Relaxed structures: Rb2CuF5

One point defect at a time was put into Rb2CuF5: F vacancy (5-fold site); Rb vacancy. The perfect cell has 32 atoms. Its lattice was held, and the atoms relaxed.

Rb2CuF5 (P4/mmm), spin-polarized, relaxed in r2SCAN:
{"group": "P4/mmm", "cell": {"a": 6.173, "c": 3.838}, "sites": [["Cu", "1a", 0, 0, 0], ["F", "1b", 0, 0, 0.5], ["F", "4j", 0.215, 0.215, 0], ["Rb", "2e", 0, 0.5, 0.5]]}

Rb2CuF5 (P4/mmm), spin-polarized, relaxed in PBEsol:
{"group": "P4/mmm", "cell": {"a": 6.156, "c": 3.839}, "sites": [["Cu", "1a", 0, 0, 0], ["F", "1b", 0, 0, 0.5], ["F", "4j", 0.2167, 0.2167, 0], ["Rb", "2e", 0, 0.5, 0.5]]}

Rb2CuF5 (P4/mmm), spin-polarized, relaxed in r2SCAN+D3(BJ)-ATM:
{"group": "P4/mmm", "cell": {"a": 6.131, "c": 3.832}, "sites": [["Cu", "1a", 0, 0, 0], ["F", "1b", 0, 0, 0.5], ["F", "4j", 0.2163, 0.2163, 0], ["Rb", "2e", 0, 0.5, 0.5]]}

A neutral F vacancy (5-fold site) in Rb2CuF5 (P4/mmm), 32-atom cell, spin-polarized, relaxed in r2SCAN:
31
Lattice="0 0 7.675 -6.1731 6.1731 0 -6.1731 -6.1731 0" pbc="T T T"
F -7.4 -4.809 0
F -1.514 -1.514 0
F -7.531 -1.358 0
F -4.89 -1.378 0
F -10.983 -1.227 0
Cu -0.086 -0.086 0
Cu -6.198 -0.025 0
F -7.551 1.283 0
F -4.873 1.3 0
F -6.067 -6.067 1.908
F -6.19 -0.017 1.912
Rb -3.057 -0.039 1.908
Rb -6.212 3.116 1.908
Rb -6.249 -3.058 1.972
Rb -9.231 -0.075 1.972
Cu -6.116 -6.116 3.838
F -7.473 -4.801 3.838
F -4.78 -4.78 3.838
F -10.974 -1.3 3.838
F -7.506 -1.333 3.838
F -4.849 -1.331 3.838
F -1.277 -1.277 3.838
Cu -6.167 0.006 3.838
F -7.504 1.324 3.838
F -4.845 1.328 3.838
Rb -6.249 -3.058 5.703
Rb -9.231 -0.075 5.703
F -6.067 -6.067 5.767
F -6.19 -0.017 5.763
Rb -3.057 -0.039 5.767
Rb -6.212 3.116 5.767

A neutral F vacancy (5-fold site) in Rb2CuF5 (P4/mmm), 32-atom cell, spin-polarized, relaxed in PBEsol:
31
Lattice="0 0 7.6774 -6.1555 6.1555 0 -6.1555 -6.1555 0" pbc="T T T"
F -7.353 -4.782 0
F -1.492 -1.492 0
F -7.527 -1.371 0
F -4.869 -1.394 0
F -10.937 -1.198 0
Cu -0.061 -0.061 0
Cu -6.185 -0.03 0
F -7.55 1.287 0
F -4.85 1.305 0
F -6.058 -6.058 1.864
F -6.174 -0.018 1.908
Rb -3.062 -0.048 1.918
Rb -6.203 3.093 1.918
Rb -6.229 -3.032 1.991
Rb -9.187 -0.074 1.991
Cu -6.106 -6.106 3.839
F -7.465 -4.783 3.839
F -4.766 -4.766 3.839
F -10.938 -1.309 3.839
F -7.498 -1.342 3.839
F -4.821 -1.338 3.839
F -1.29 -1.29 3.839
Cu -6.149 0.007 3.839
F -7.494 1.334 3.839
F -4.818 1.338 3.839
Rb -6.229 -3.032 5.686
Rb -9.187 -0.074 5.686
F -6.058 -6.058 5.813
F -6.174 -0.018 5.77
Rb -3.062 -0.048 5.759
Rb -6.203 3.093 5.759

A neutral F vacancy (5-fold site) in Rb2CuF5 (P4/mmm), 32-atom cell, spin-polarized, relaxed in r2SCAN+D3(BJ)-ATM:
31
Lattice="0 0 7.6638 -6.1314 6.1314 0 -6.1314 -6.1314 0" pbc="T T T"
F -7.36 -4.77 0
F -1.515 -1.515 0
F -7.487 -1.356 0
F -4.849 -1.376 0
F -10.901 -1.228 0
Cu -0.086 -0.086 0
Cu -6.156 -0.024 0
F -7.508 1.283 0
F -4.831 1.3 0
F -6.027 -6.027 1.905
F -6.146 -0.015 1.91
Rb -3.035 -0.036 1.905
Rb -6.167 3.096 1.905
Rb -6.202 -3.041 1.966
Rb -9.172 -0.07 1.966
Cu -6.077 -6.077 3.832
F -7.433 -4.763 3.832
F -4.741 -4.741 3.832
F -10.894 -1.302 3.832
F -7.461 -1.33 3.832
F -4.807 -1.329 3.832
F -1.278 -1.278 3.832
Cu -6.124 0.007 3.832
F -7.46 1.324 3.832
F -4.803 1.328 3.832
Rb -6.202 -3.041 5.697
Rb -9.172 -0.07 5.697
F -6.027 -6.027 5.759
F -6.146 -0.015 5.754
Rb -3.035 -0.036 5.759
Rb -6.167 3.096 5.759

A neutral Rb vacancy in Rb2CuF5 (P4/mmm), 32-atom cell, spin-polarized, relaxed in r2SCAN:
{"group": "Cmmm", "cell": {"a": 12.346, "b": 12.346, "c": 7.675}, "sites": [["Cu", "8o", 0.2474, 0.5, 0.2496], ["F", "4g", 0.2476, 0.5, 0], ["F", "4h", 0.2407, 0.5, 0.5], ["F", "16r", 0.1403, 0.3938, 0.2471], ["F", "16r", 0.15, 0.1074, 0.2593], ["Rb", "2b", 0, 0.5, 0], ["Rb", "2c", 0, 0.5, 0.5], ["Rb", "2d", 0, 0, 0.5], ["Rb", "4e", 0.25, 0.25, 0], ["Rb", "4f", 0.25, 0.25, 0.5]]}

A neutral Rb vacancy in Rb2CuF5 (P4/mmm), 32-atom cell, spin-polarized, relaxed in PBEsol:
{"group": "C2/m", "cell": {"a": 12.311, "b": 12.311, "c": 7.677, "beta": 90.0}, "sites": [["Cu", "4i", 0.2468, 0.5, 0.2498], ["Cu", "4i", 0.2469, 0.5, 0.7503], ["F", "4i", 0.2402, 0.5, 0.4997], ["F", "4i", 0.248, 0.5, 0.0004], ["F", "8j", 0.139, 0.393, 0.2468], ["F", "8j", 0.1393, 0.3932, 0.7533], ["F", "8j", 0.1499, 0.1083, 0.7399], ["F", "8j", 0.15, 0.1081, 0.26], ["Rb", "2b", 0, 0.5, 0], ["Rb", "2c", 0, 0, 0.5], ["Rb", "2d", 0, 0.5, 0.5], ["Rb", "4e", 0.25, 0.25, 0], ["Rb", "4f", 0.25, 0.25, 0.5]]}

A neutral Rb vacancy in Rb2CuF5 (P4/mmm), 32-atom cell, spin-polarized, relaxed in r2SCAN+D3(BJ)-ATM:
{"group": "Cmmm", "cell": {"a": 12.263, "b": 12.263, "c": 7.664}, "sites": [["Cu", "8o", 0.2481, 0.5, 0.2495], ["F", "4g", 0.2478, 0.5, 0], ["F", "4h", 0.2421, 0.5, 0.5], ["F", "16r", 0.1402, 0.3932, 0.2476], ["F", "16r", 0.1486, 0.108, 0.2584], ["Rb", "2b", 0, 0.5, 0], ["Rb", "2c", 0, 0.5, 0.5], ["Rb", "2d", 0, 0, 0.5], ["Rb", "4e", 0.25, 0.25, 0], ["Rb", "4f", 0.25, 0.25, 0.5]]}
